Relaxed point defects in LaTaP2SO12 (Cc)

Each is one defect in a periodic cell, named by the atoms that it adds and removes. Nearby atoms may have rearranged, and its site needn't be the most stable one. Unless it was free, the lattice is the bulk crystal's, which may come from another functional.

O in place of one P atom (La6O73P11S6Ta6, charge -1), loosely relaxed in r2SCAN:
102
Lattice="-5.5057 0 7.4718 10.5235 0 7.3684 2.5089 13.4991 7.4201" pbc="T T T"
O 1.136 5.368 3.142
O -0.054 0.762 4.465
O 0.215 3.596 4.658
O 3.397 5.909 5.556
O 5.303 1.235 5.688
Ta -0.706 2.305 5.81
O 1.431 8.257 5.803
P 5.219 0.25 6.826
O -1.846 0.746 6.95
O -1.591 3.7 6.915
O 0.548 1.827 6.965
O 4.028 8.365 7.012
O 6.526 5.352 7.07
O 1.192 4.643 7.277
La 2.485 6.792 7.452
P 1.599 12.063 8.08
O 5.392 0.988 8.172
O 1.016 3.702 8.157
O 4.372 5.517 8.162
S -2.343 0.598 8.316
S 5.75 5.126 8.34
O 5.443 9.901 8.326
O 2.925 11.253 8.337
O -2.677 5.401 8.383
O -3.544 1.363 8.557
O 5.845 3.686 8.617
O 3.178 2.818 8.697
O 0.161 4.01 9.071
O -1.332 0.93 9.314
O 0.779 12.094 9.328
O 6.358 5.886 9.412
Ta 4.602 2.179 9.49
O 10.655 3.278 9.546
Ta 4.525 11.136 9.488
O 2.655 7.625 9.622
O 1.263 0.601 10.54
O 3.768 0.705 10.515
O 1.173 9.436 10.547
O 3.671 9.736 10.542
O 6.281 2.013 10.603
P 10.497 4.281 10.64
O 9.181 4.986 10.642
P 2.472 8.719 10.635
O 3.651 12.625 10.631
O -1.827 6.645 10.693
O 6.076 11.183 10.67
La -0.263 2.209 11.069
O 4.15 3.652 11.153
La 7.76 6.749 11.186
La -0.235 11.239 11.219
O 7.174 9.013 11.277
O -0.925 4.419 11.42
O 1.814 3.258 11.536
P 6.815 10.372 11.796
P 6.83 1.327 11.851
P -1.17 5.835 11.866
S 11.063 8.398 12.033
O 10.566 9.809 12.012
S 2.997 12.888 11.966
O 8.15 2.082 12.126
S 3.025 3.837 12.075
O 9.95 7.485 12.123
O 2.599 8.063 12.062
O 8.138 11.164 12.105
O 2.786 5.324 12.223
O 0.201 6.53 12.198
O 1.936 11.919 12.173
O 5.863 1.484 12.994
O 5.927 10.334 12.992
O 3.999 12.789 13.006
Ta 9.786 11.363 13.156
O 7.827 5.749 13.3
Ta 1.849 6.793 13.284
O -0.162 10.154 13.314
O 3.315 3.32 13.399
O 8.979 12.775 14.173
O 6.414 3.947 14.337
P 7.71 4.677 14.34
O 0.997 8.178 14.338
O 11.335 11.269 14.331
O 6.493 12.925 14.263
O 3.409 6.836 14.448
P -0.219 9.164 14.426
O 8.932 9.871 14.437
La 4.903 11.333 14.785
La 4.919 2.221 14.903
O 12.442 13.423 14.917
O 4.253 9.099 15.032
P 4.125 7.703 15.555
S 8.201 9.658 15.725
O 6.906 10.272 15.698
O 5.534 7.04 15.784
O 8.051 8.173 15.865
O -0.152 12.631 15.89
O 3.352 7.61 16.823
O 8.989 10.141 16.837
Ta 7.089 6.673 16.93
O 5.081 12.217 16.945
P 5.028 13.286 17.989
O 6.314 8.199 18.232
O 9.615 13.358 19.005
O 5.095 12.568 19.402

O in place of one P atom (La6O73P11S6Ta6, charge -2, atomic moments summing to 0.9 μB), loosely relaxed in r2SCAN:
102
Lattice="-5.5057 0 7.4718 10.5235 0 7.3684 2.5089 13.4991 7.4201" pbc="T T T"
O 1.126 5.361 3.119
O 0.071 0.813 4.5
O 0.206 3.65 4.702
O 5.257 1.248 5.454
O 3.319 5.932 5.548
Ta -0.682 2.333 5.868
O 1.385 8.199 5.904
P 5.22 0.324 6.633
O -1.787 0.667 6.939
O -1.776 3.656 6.861
O 0.505 1.991 7.111
O 6.681 5.278 7.137
O 3.98 8.304 7.055
O 0.191 5.717 7.437
La 2.428 6.636 7.518
O 5.401 1.092 7.968
O 4.438 5.415 8.019
O 0.669 4.628 8.143
P 1.598 12.043 8.109
S -2.314 0.529 8.293
S 5.802 5.088 8.342
O -2.75 5.425 8.329
O 5.414 9.855 8.326
O 2.885 11.181 8.386
O -3.458 1.377 8.533
O 5.92 3.665 8.701
O 3.154 2.8 8.802
O -0.085 4.333 9.202
O -1.301 0.74 9.318
O 0.769 12.126 9.348
Ta 4.652 2.133 9.426
O 6.294 5.922 9.424
Ta 4.521 11.102 9.49
O 10.693 3.214 9.603
O 2.731 7.572 9.673
O 3.885 0.585 10.414
O 1.201 9.409 10.494
O 1.382 0.581 10.574
O 6.291 1.869 10.593
O 9.182 4.96 10.586
P 2.491 8.684 10.647
O 3.691 9.71 10.585
O 6.094 11.176 10.647
O 3.665 12.62 10.633
P 10.503 4.26 10.652
O -1.774 6.503 10.68
La -0.104 2.292 10.752
O 4.24 3.619 11.19
La 7.788 6.736 11.151
O 7.188 8.996 11.215
La -0.2 11.2 11.249
O 1.869 3.337 11.507
O -0.994 4.277 11.614
P 6.858 10.354 11.751
P 6.861 1.264 11.873
P -1.191 5.731 11.923
O 8.191 11.133 12.044
S 3.029 12.914 11.969
O 8.209 1.973 12.083
S 3.102 3.821 12.088
O 9.956 7.465 12.094
O 2.556 8.059 12.093
S 11.09 8.354 12.091
O 10.613 9.775 12.053
O 1.927 11.99 12.168
O 2.909 5.315 12.296
O 0.205 6.395 12.271
O 5.925 1.511 13.03
O 6.003 10.306 12.971
O 4.028 12.738 13
Ta 9.818 11.364 13.127
O 7.71 5.737 13.244
Ta 1.872 6.742 13.309
O -0.162 10.033 13.305
O 3.317 3.232 13.401
O 9 12.851 14.014
O 6.533 12.94 14.168
P 7.592 4.683 14.303
O 6.251 4.033 14.354
O 3.455 6.861 14.441
O 0.962 8.079 14.39
P -0.258 9.071 14.445
O 8.923 9.897 14.437
O 11.315 11.269 14.365
La 4.95 11.342 14.752
La 4.945 2.187 14.937
O 12.51 13.376 14.926
O 4.249 9.13 15.021
P 4.15 7.733 15.554
S 8.224 9.665 15.738
O 6.904 10.233 15.719
O 5.569 7.117 15.816
O -0.239 12.584 15.823
O 8.124 8.182 15.92
O 3.354 7.633 16.807
O 9.002 10.204 16.833
O 5.069 12.153 16.92
Ta 7.128 6.66 16.953
P 5.115 13.227 17.962
O 6.406 8.16 18.326
O 9.569 13.262 19.11
O 5.221 12.492 19.364

La in place of one O atom (La7O71P12S6Ta6, charge +1), loosely relaxed in r2SCAN:
102
Lattice="-5.5057 0 7.4718 10.5235 0 7.3684 2.5089 13.4991 7.4201" pbc="T T T"
O 0.547 3.152 4.047
O 0.349 0.674 5.029
Ta -0.748 2.614 5.501
O 3.446 5.794 5.529
O 1.574 8.214 5.496
O 5.359 1.228 5.83
O 1.072 2.602 6.643
O -1.402 3.984 6.662
P 5.177 0.15 6.853
O 6.427 5.423 7.058
O 4.1 8.347 7.199
La 2.408 6.823 7.382
O 9.728 0.066 7.54
La 0.038 0.566 7.717
P 1.513 3.24 7.991
O 1.567 4.721 7.969
P 1.546 12.162 8.077
O 5.5 10.123 8.202
O 5.222 0.857 8.268
O 2.905 2.586 8.305
O 5.482 3.622 8.325
S 5.692 5.123 8.325
O -2.515 5.455 8.342
O 4.408 5.765 8.357
O 2.943 11.499 8.418
S -2.653 0.893 8.897
O -4.07 1.246 8.982
O 0.505 2.657 8.991
O 10.112 3.791 9.16
O 8.897 7.035 9.265
O -1.005 9.57 9.317
O 0.65 12.034 9.261
Ta 4.505 2.205 9.423
O 6.495 5.447 9.481
O 2.186 7.801 9.495
Ta 4.55 11.136 9.513
O -1.995 1.221 10.207
O 0.94 0.461 10.323
O 3.755 9.575 10.343
O 3.443 0.892 10.41
P 10.496 4.293 10.515
O -4.36 5.355 10.475
O 6.003 2.147 10.649
P 2.427 8.777 10.599
O 3.723 3.755 10.654
O -1.95 6.797 10.713
O 6.065 11.072 10.749
O 1.335 9.737 10.881
O 7.344 8.954 11.03
La -0.405 11.197 11.119
O 3.607 12.313 11.091
O -0.74 4.657 11.187
La 7.767 6.655 11.209
La -0.281 2.406 11.315
O 9.356 4.91 11.282
P 6.934 10.216 11.722
P 6.755 1.311 11.763
P -1.18 5.961 11.802
O 2.687 7.974 11.935
S 11.079 8.458 11.865
O 10.71 9.916 11.92
O 8.151 2.03 12.017
S 3.054 3.911 11.984
O 2.459 5.278 12.032
O 1.988 2.927 12.092
O 9.903 7.654 12.075
O 8.203 11.08 12.056
O 0.11 6.772 12.184
O 1.502 12.215 12.303
S 2.86 12.701 12.293
O 5.952 1.356 13.013
O 4.022 3.784 13.048
O 6.167 9.981 12.997
Ta 9.832 11.36 13.107
Ta 1.785 6.879 13.197
O -0.425 10.154 13.224
O 7.417 5.7 13.312
O 3.541 12.195 13.537
O 1.052 8.351 14.224
O 11.419 11.356 14.238
O 8.931 12.677 14.214
O 6.422 12.865 14.168
O 3.395 6.753 14.276
O 9.09 9.799 14.315
P 7.747 4.685 14.358
P -0.251 9.238 14.386
O 6.741 3.623 14.597
La 4.849 2.295 14.845
La 5.254 10.909 14.869
O 4.227 8.892 15.254
P 4.125 7.411 15.5
O 5.567 6.815 15.586
O 7.869 8.21 15.622
S 8.495 9.562 15.67
O 7.463 10.56 15.933
O -0.093 12.809 16.28
Ta 7.08 6.686 16.828
O 4.991 12.307 16.784
P 4.809 13.316 17.884
O 6.142 8.24 17.964
O 9.498 13.443 18.63
O 4.962 12.66 19.295

La in place of one O atom (La7O71P12S6Ta6, charge +3), loosely relaxed in r2SCAN:
102
Lattice="-5.5057 0 7.4718 10.5235 0 7.3684 2.5089 13.4991 7.4201" pbc="T T T"
O 1.265 5.305 3.214
O 0.183 3.517 4.594
O 0.529 0.803 5.305
O 4.94 1.102 5.642
O 3.523 5.776 5.601
O 1.322 7.951 5.598
Ta -0.812 2.388 5.692
O -1.642 3.715 6.745
P 4.913 0.191 6.83
O 4.001 8.482 6.779
O 6.349 5.333 6.954
O -1.382 0.838 7.134
La 2.484 6.836 7.425
O 10.007 0.063 7.616
P 1.393 3.188 7.832
O 1.702 4.651 7.857
La 1.091 0.41 8.05
O 5.269 1.007 8.13
P 1.548 12.229 8.186
O 2.775 2.327 8.335
O 5.204 3.758 8.332
S 5.729 5.185 8.299
O 5.354 9.94 8.278
S -2.217 0.611 8.408
O -2.576 5.437 8.368
O 4.618 6.086 8.473
O -3.185 1.657 8.567
O 2.848 11.389 8.557
O 0.436 2.721 8.959
O 6.715 5.303 9.345
O -0.92 9.531 9.298
Ta 4.502 2.233 9.399
O 0.653 12.27 9.374
O -1.199 0.57 9.468
O 10.631 3.343 9.502
O 2.452 7.899 9.531
Ta 4.534 11.101 9.498
O 1.239 0.627 10.488
O 3.726 0.747 10.47
O 6.104 2.188 10.548
O 6.184 11.295 10.531
P 10.544 4.35 10.597
O 3.843 9.709 10.585
O 3.664 3.61 10.726
O 9.283 5.116 10.707
P 2.523 8.825 10.695
O -1.951 6.779 10.763
O 1.392 9.766 10.878
La 7.69 6.794 11.08
La -0.414 2.36 11.154
O -0.831 4.593 11.18
O 6.971 9.016 11.183
La -0.359 11.214 11.162
O 3.798 12.547 11.198
P 6.913 10.438 11.632
P 6.78 1.346 11.686
P -1.169 5.912 11.829
O 8.349 11.03 11.835
O 8.292 1.96 11.914
O 9.689 7.861 11.935
S 10.995 8.456 11.915
O 1.718 2.993 12
S 2.911 3.813 12.012
O 2.701 7.992 12.02
O 2.534 5.251 12.053
O 0.162 6.692 12.124
O 10.846 9.947 12.103
O 1.574 12.477 12.161
S 2.951 12.791 12.368
O 6.178 10.633 12.931
O 6.097 1.552 12.986
O 3.751 3.497 13.14
Ta 1.782 6.814 13.208
Ta 9.766 11.339 13.175
O 7.904 5.879 13.273
O -0.067 10.332 13.316
O 3.486 12.145 13.602
O 8.561 12.602 14.087
O 6.425 4.094 14.288
P 7.717 4.823 14.302
O 0.995 8.239 14.268
P -0.229 9.241 14.317
O 8.986 9.794 14.335
O 3.32 6.571 14.395
O 11.265 11.489 14.404
O 6.056 13.085 14.515
O 4.523 8.703 14.778
La 5.019 2.334 14.87
La 5.355 10.76 14.972
P 4.102 7.418 15.455
O 7.804 8.224 15.719
S 8.502 9.548 15.741
O -0.328 12.772 15.749
O 5.427 6.666 15.842
O 7.518 10.58 16.08
O 3.246 7.628 16.656
Ta 7.066 6.669 16.924
O 4.945 12.286 16.936
O 6.154 8.262 18.052
P 5.012 13.306 18.077
O 9.425 13.435 18.667
O 5.093 12.666 19.472

La in place of one O atom (La7O71P12S6Ta6, charge +5), loosely relaxed in r2SCAN:
102
Lattice="-5.5057 0 7.4718 10.5235 0 7.3684 2.5089 13.4991 7.4201" pbc="T T T"
O 1.272 5.227 3.186
O 0.077 3.467 4.556
O 0.54 0.958 5.402
Ta -1.054 2.318 5.501
O 4.909 0.951 5.625
O 3.522 5.751 5.634
O 1.337 7.859 5.557
O -1.794 3.626 6.615
O 4.032 8.609 6.671
P 4.978 0.047 6.817
O -1.428 0.887 7.048
O 6.355 5.273 6.951
La 2.58 6.96 7.417
O 9.973 0.105 7.634
La 1.117 0.554 8.085
O 5.483 0.956 8.056
P 1.544 12.256 8.199
S -2.232 0.672 8.349
O 2.892 2.392 8.276
S 5.779 5.165 8.316
O -2.612 5.349 8.303
O 5.34 9.954 8.316
O 5.234 3.72 8.42
O 2.049 4.843 8.418
O -3.206 1.704 8.541
O 4.682 6.076 8.497
O 2.868 11.461 8.603
P 2.017 3.5 8.985
O 0.664 2.857 9.136
Ta 4.678 2.048 9.306
O 6.789 5.266 9.337
O -1.022 9.601 9.341
O -1.138 0.708 9.356
O 0.627 12.275 9.374
O 10.548 3.329 9.456
O 2.596 7.96 9.537
Ta 4.553 11.142 9.53
O 3.735 0.631 10.286
O 2.975 3.445 10.377
O 6.209 11.364 10.537
O 1.283 0.749 10.567
P 10.505 4.339 10.557
O 5.959 2.233 10.689
O 9.279 5.154 10.676
O -1.94 6.677 10.749
P 2.564 8.861 10.721
O 3.851 9.806 10.676
O 1.389 9.752 10.869
La 7.687 6.86 11.039
La -0.601 2.269 11.244
O 6.916 9.062 11.217
La -0.339 11.203 11.169
O -0.818 4.518 11.251
O 3.853 12.696 11.288
O 8.209 1.859 11.62
P 6.692 1.258 11.692
P 6.919 10.489 11.651
O 8.389 11.005 11.837
P -1.173 5.861 11.855
O 9.702 7.854 11.9
S 11.029 8.392 11.877
S 2.667 3.778 11.98
O 2.499 5.22 12.005
O 2.694 7.997 12.04
O 10.921 9.894 12.092
O 0.157 6.654 12.15
O 1.584 12.652 12.153
O 1.476 3.046 12.292
S 2.964 12.924 12.416
O 3.851 3.299 12.616
O 6.19 10.76 12.941
O 6.258 1.461 13.09
Ta 9.841 11.239 13.15
O 7.853 5.867 13.212
Ta 1.754 6.861 13.243
O 0.102 10.438 13.373
O 3.451 12.284 13.675
O 8.614 12.499 14.086
O 6.298 4.127 14.199
P 7.621 4.808 14.223
O 0.998 8.259 14.301
P -0.184 9.331 14.322
O 9.053 9.737 14.334
O 3.295 6.511 14.394
O 11.315 11.49 14.396
O 4.593 8.605 14.654
O 6.13 13.059 14.681
La 4.954 2.354 14.827
La 5.217 10.735 14.937
P 4.13 7.381 15.411
O 7.883 8.127 15.703
S 8.47 9.502 15.711
O 5.43 6.605 15.831
O -0.291 12.821 15.757
O 7.397 10.469 15.929
O 3.282 7.684 16.6
Ta 7.081 6.598 16.889
O 4.708 12.309 16.885
O 6.182 8.198 18.016
P 4.959 13.278 18.05
O 9.194 13.383 18.57
O 5.13 12.615 19.413

La in place of one O atom (La7O71P12S6Ta6, charge +2, atomic moments summing to 0.8 μB), loosely relaxed in r2SCAN:
102
Lattice="-5.5057 0 7.4718 10.5235 0 7.3684 2.5089 13.4991 7.4201" pbc="T T T"
O 1.271 5.331 3.198
O 0.356 3.509 4.603
O 0.545 0.757 5.251
O 4.963 1.161 5.615
O 3.515 5.76 5.6
O 1.305 7.943 5.61
Ta -0.739 2.435 5.749
O 4.001 8.488 6.722
P 4.917 0.235 6.791
O -1.597 3.768 6.788
O 6.371 5.312 6.965
O -1.559 0.715 7.076
La 2.511 6.848 7.427
O 10.023 0.051 7.655
P 1.496 3.249 7.843
La 0.981 0.498 7.925
O 1.816 4.706 8.024
O 5.287 1.013 8.106
P 1.528 12.217 8.189
O 5.213 3.76 8.347
S 5.747 5.174 8.312
O 5.312 9.907 8.293
S -2.274 0.573 8.386
O 2.809 2.351 8.412
O -2.561 5.46 8.392
O 4.655 6.1 8.476
O -3.22 1.632 8.611
O 2.795 11.338 8.568
O 0.454 2.759 8.905
O -0.953 9.577 9.298
O -1.199 0.552 9.403
Ta 4.542 2.21 9.428
O 6.739 5.286 9.354
O 0.6 12.257 9.353
O 10.62 3.375 9.5
O 2.451 7.885 9.535
Ta 4.502 11.097 9.515
O 1.227 0.667 10.417
O 3.728 0.717 10.447
O 6.179 11.247 10.521
O 6.129 2.132 10.559
O 3.811 9.7 10.615
P 10.579 4.323 10.652
P 2.501 8.809 10.703
O 3.723 3.593 10.791
O 9.314 5.083 10.825
O -1.943 6.81 10.779
O 1.35 9.725 10.876
La -0.425 2.362 11.072
La 7.714 6.752 11.106
O 3.82 12.519 11.136
O -0.86 4.594 11.155
O 6.963 8.968 11.173
La -0.367 11.217 11.179
P 6.912 10.392 11.617
P 6.852 1.343 11.739
P -1.18 5.907 11.825
O 8.348 10.989 11.813
O 8.3 1.954 11.926
O 9.678 7.897 11.937
S 10.993 8.469 11.924
O 1.699 3.011 11.951
S 2.911 3.798 12.033
O 2.683 7.976 12.026
O 2.56 5.246 12.075
O 0.161 6.662 12.135
O 10.871 9.961 12.111
O 1.602 12.432 12.094
S 2.97 12.774 12.313
O 6.185 10.59 12.921
O 6.091 1.573 13
Ta 9.756 11.358 13.147
O 3.679 3.453 13.206
Ta 1.78 6.797 13.222
O 7.9 5.908 13.309
O -0.03 10.349 13.343
O 3.502 12.116 13.545
O 8.557 12.633 14.037
O 6.454 4.096 14.314
P 7.742 4.832 14.327
O 0.986 8.225 14.278
P -0.227 9.243 14.321
O 8.979 9.819 14.331
O 3.33 6.588 14.401
O 11.254 11.518 14.373
O 6.059 13.131 14.448
O 4.479 8.745 14.82
La 5.047 2.332 14.892
La 5.308 10.829 14.934
P 4.099 7.436 15.471
O 7.798 8.251 15.71
S 8.479 9.58 15.731
O 5.438 6.7 15.83
O -0.426 12.744 15.834
O 7.484 10.61 16.045
O 3.247 7.591 16.681
Ta 7.067 6.689 16.931
O 4.901 12.307 16.866
P 4.977 13.319 18.006
O 6.155 8.273 18.063
O 9.424 13.407 18.747
O 5.04 12.67 19.404

La in place of one O atom (La7O71P12S6Ta6, charge +4, atomic moments summing to 0.6 μB), loosely relaxed in r2SCAN:
102
Lattice="-5.5057 0 7.4718 10.5235 0 7.3684 2.5089 13.4991 7.4201" pbc="T T T"
O 1.304 5.303 3.194
O 0.275 3.535 4.619
O 0.513 0.859 5.242
O 4.923 1.042 5.608
Ta -0.903 2.439 5.592
O 3.507 5.759 5.609
O 1.315 7.865 5.573
O -1.754 3.743 6.635
O 4.032 8.599 6.627
P 4.97 0.105 6.776
O -1.583 0.751 6.986
O 6.383 5.23 6.954
La 2.602 6.957 7.41
O 9.943 0.119 7.732
La 1.017 0.659 7.92
O 5.481 0.958 8.046
P 1.504 12.246 8.216
S -2.272 0.63 8.312
O 2.909 2.383 8.299
S 5.806 5.144 8.324
O -2.606 5.405 8.325
O 5.275 9.915 8.339
O 2.149 4.853 8.434
O -3.241 1.665 8.547
O 5.249 3.715 8.451
O 4.728 6.081 8.488
O 2.812 11.427 8.613
P 2.069 3.51 8.999
O 0.69 2.942 9.168
O -1.141 0.72 9.289
O 6.826 5.252 9.336
O -1.05 9.615 9.324
Ta 4.723 2.025 9.353
O 0.544 12.211 9.354
O 10.603 3.361 9.515
O 2.638 7.896 9.555
Ta 4.508 11.144 9.56
O 3.728 0.627 10.278
O 3.029 3.445 10.401
O 1.259 0.796 10.487
O 6.206 11.3 10.521
P 10.576 4.361 10.626
O 6.055 2.113 10.67
O -1.915 6.738 10.744
P 2.554 8.812 10.727
O 3.805 9.792 10.705
O 9.323 5.136 10.787
O 1.331 9.642 10.84
La 7.703 6.831 11.054
La -0.618 2.286 11.179
O -0.856 4.537 11.21
O 6.897 9.009 11.238
La -0.352 11.155 11.198
O 3.882 12.613 11.186
P 6.913 10.446 11.641
P 6.763 1.196 11.79
O 8.236 1.765 11.824
P -1.179 5.877 11.835
O 8.386 10.96 11.808
O 9.697 7.906 11.884
S 11.031 8.426 11.886
S 2.671 3.767 11.991
O 2.524 5.213 12.025
O 2.691 7.97 12.061
O 10.948 9.924 12.107
O 1.629 12.476 12.051
O 0.165 6.632 12.159
O 1.455 3.058 12.255
S 2.976 12.855 12.319
O 3.824 3.271 12.667
O 6.201 10.74 12.934
O 6.128 1.456 13.103
Ta 9.826 11.286 13.112
O 7.778 5.931 13.248
Ta 1.754 6.84 13.267
O 0.147 10.423 13.414
O 3.492 12.252 13.588
O 8.6 12.549 14.017
O 6.317 4.128 14.251
P 7.62 4.847 14.25
O 0.984 8.223 14.333
P -0.187 9.316 14.348
O 9.038 9.784 14.317
O 3.303 6.519 14.414
O 11.301 11.545 14.354
O 6.12 13.101 14.597
O 4.555 8.648 14.676
La 4.972 2.356 14.885
La 5.188 10.8 14.909
P 4.124 7.409 15.426
O 7.84 8.184 15.673
S 8.447 9.553 15.687
O 5.434 6.65 15.838
O 7.386 10.532 15.91
O -0.348 12.782 15.854
O 3.276 7.683 16.621
O 4.676 12.354 16.799
Ta 7.089 6.66 16.89
O 6.201 8.242 18.033
P 4.913 13.309 17.967
O 9.223 13.297 18.715
O 5.058 12.632 19.334

Ta in place of one O atom (La6O71P12S6Ta7, charge +1), loosely relaxed in r2SCAN:
102
Lattice="-5.5057 0 7.4718 10.5235 0 7.3684 2.5089 13.4991 7.4201" pbc="T T T"
O 1.231 5.35 3.171
O 0.436 1.048 4.365
O 0.124 3.666 4.632
O 3.511 5.904 5.507
O 5.29 1.204 5.749
O 1.43 8.312 5.711
Ta -0.585 2.3 5.807
P 5.065 0.21 6.843
O 0.98 2.307 6.968
O -1.568 3.49 7.002
O 6.449 5.379 7.07
La 2.539 6.841 7.295
O 1.895 4.575 7.57
P 1.537 12.073 8.037
P 1.631 3.201 8.111
O 5.277 0.941 8.23
O 5.287 9.838 8.218
S -2.274 0.563 8.441
O -3.396 1.469 8.435
S 5.752 5.178 8.384
O -2.627 5.366 8.359
O 4.489 5.879 8.366
O 2.769 11.159 8.358
O 3 2.527 8.542
O 5.533 3.701 8.543
O 0.673 3.171 9.253
O 0.686 12.195 9.284
O 2.412 7.852 9.429
O 6.585 5.624 9.473
Ta 4.427 11.056 9.46
Ta 4.624 2.12 9.569
O 10.736 3.277 9.551
O -1.567 0.592 9.708
O 1.192 0.543 10.387
O 9.263 5.088 10.477
O 6.055 11.091 10.497
O 3.681 12.64 10.492
O 3.684 0.784 10.579
O 6.303 1.664 10.596
P 10.538 4.331 10.59
O -1.83 6.729 10.643
P 2.416 8.721 10.64
O 3.631 9.719 10.56
O 1.16 9.507 10.868
O 4.029 3.586 11.017
La -0.339 11.201 10.998
La -0.282 2.237 11.106
La 7.814 6.775 11.224
O -0.868 4.495 11.259
O 6.943 8.952 11.49
P -1.125 5.88 11.761
P 6.684 10.4 11.774
O 1.871 2.995 11.92
O 2.712 7.895 11.931
S 11.063 8.469 11.948
O 10.578 9.892 11.943
S 3.306 13.083 11.925
P 6.941 1.295 11.98
O 8.056 11.127 12.027
O 8.238 2.139 12.129
S 3.048 3.792 12.138
O 2.688 5.248 12.147
O 0.24 6.582 12.109
O 9.933 7.576 12.065
O 1.943 12.341 12.13
O -0.608 13.311 12.154
O 5.723 10.662 12.886
O 5.912 1.558 13.016
Ta 9.671 11.349 13.112
Ta 1.836 6.792 13.228
O 8.039 5.555 13.251
O 3.659 3.501 13.415
O 0.175 10.719 13.421
O -1.415 8.742 13.782
Ta 1.032 12.71 13.971
O 1.046 8.393 14.077
P -0.151 9.396 14.197
O 8.723 12.625 14.228
O 6.462 3.911 14.338
O 8.919 9.753 14.284
O 11.208 11.33 14.321
O 6.226 13.077 14.285
P 7.79 4.574 14.35
O 3.326 6.825 14.459
O 2.5 12.273 14.817
La 4.8 11.3 14.915
O 12.513 13.4 14.891
La 4.949 2.23 14.978
O 4.431 8.996 14.968
P 4.106 7.66 15.561
S 8.199 9.597 15.583
O 7.007 10.391 15.612
O -0.361 12.559 15.644
O 7.883 8.145 15.7
O 5.438 6.869 15.846
O 9.094 9.944 16.679
O 3.27 7.734 16.795
Ta 7.089 6.644 16.88
O 5.235 12.168 17.062
P 4.962 13.286 18.013
O 6.286 8.248 18.138
O 4.957 12.676 19.473

Ta in place of one O atom (La6O71P12S6Ta7, charge +3, atomic moments summing to 1.4 μB), loosely relaxed in r2SCAN:
102
Lattice="-5.5057 0 7.4718 10.5235 0 7.3684 2.5089 13.4991 7.4201" pbc="T T T"
O 1.268 5.28 3.263
O 0.063 3.644 4.784
O 0.602 1.027 5.007
O 3.635 5.707 5.587
Ta -0.93 2.424 5.836
O 1.217 7.776 5.752
O 4.523 1.271 5.856
Ta 2.373 0.952 6.393
O 3.992 8.436 6.702
P 5.052 0.261 6.916
O -1.804 3.708 6.855
O 6.443 5.228 6.919
O -1.407 0.891 7.134
La 2.593 6.666 7.439
O 9.946 0.055 7.596
O 1.853 4.416 7.593
P 1.55 2.955 7.769
O 2.98 2.167 8.112
O 5.482 1.005 8.195
P 1.562 12.207 8.191
S 5.836 5.095 8.275
O 5.347 9.819 8.285
S -2.251 0.58 8.382
O -3.371 1.48 8.418
O 5.272 3.692 8.355
O -2.628 5.511 8.385
O 2.889 11.371 8.432
O 4.751 6.036 8.451
O 0.55 2.683 8.866
O 6.839 5.217 9.307
Ta 4.565 11.087 9.414
Ta 4.543 2.171 9.488
O 2.625 7.809 9.53
O 0.791 12.253 9.469
O -1.411 0.691 9.55
O 10.621 3.245 9.698
O 3.653 0.71 10.392
O 6.088 2.152 10.649
O 3.568 3.534 10.641
P 2.523 8.789 10.65
O 3.742 9.809 10.582
O 6.096 11.242 10.617
P 10.522 4.347 10.705
O 9.286 5.164 10.691
O 1.275 9.593 10.725
O -1.925 6.802 10.795
O 3.703 12.792 10.784
O 1.205 0.665 10.949
La -0.38 2.333 11.005
O -0.849 4.581 11.052
La 7.624 6.785 11.078
La -0.284 11.213 11.216
O 6.854 8.984 11.364
P 6.783 1.339 11.806
P -1.114 5.871 11.782
P 6.818 10.422 11.772
O 8.289 10.981 11.921
O 8.273 2.006 11.961
O 1.619 3.197 12.033
S 2.919 3.811 11.995
O 9.616 7.796 12.023
O 2.7 8.026 12.027
O 2.777 5.287 12.064
O 0.258 6.589 12.072
S 10.943 8.332 12.057
S 3.088 12.999 12.08
O 10.837 9.825 12.276
O 1.789 12.46 12.262
O 3.782 3.334 13.04
O 6.099 1.576 13.09
O 6.103 10.703 13.06
Ta 9.802 11.307 13.131
Ta 1.843 6.781 13.196
O 4.036 12.592 13.191
O 7.747 5.816 13.258
O 0.03 10.267 13.338
O 8.67 12.818 13.919
O 0.983 8.137 14.276
P -0.22 9.156 14.302
P 7.572 4.851 14.371
O 3.342 6.614 14.44
O 8.853 9.916 14.429
O 6.271 4.144 14.451
O 11.203 11.476 14.47
O 6.206 13.082 14.664
O 4.499 8.764 14.848
La 4.942 2.317 14.99
La 4.951 10.947 15.034
P 4.081 7.477 15.52
O -0.18 12.66 15.684
O 7.757 8.267 15.818
S 8.252 9.677 15.779
O 5.391 6.73 15.945
O 7.125 10.581 15.969
O 3.184 7.695 16.694
O 9.245 9.86 16.811
Ta 7.041 6.696 17.007
O 4.718 12.322 16.952
P 4.885 13.296 18.076
O 6.135 8.184 18.214
O 9.481 13.431 18.799
O 5.187 12.503 19.409
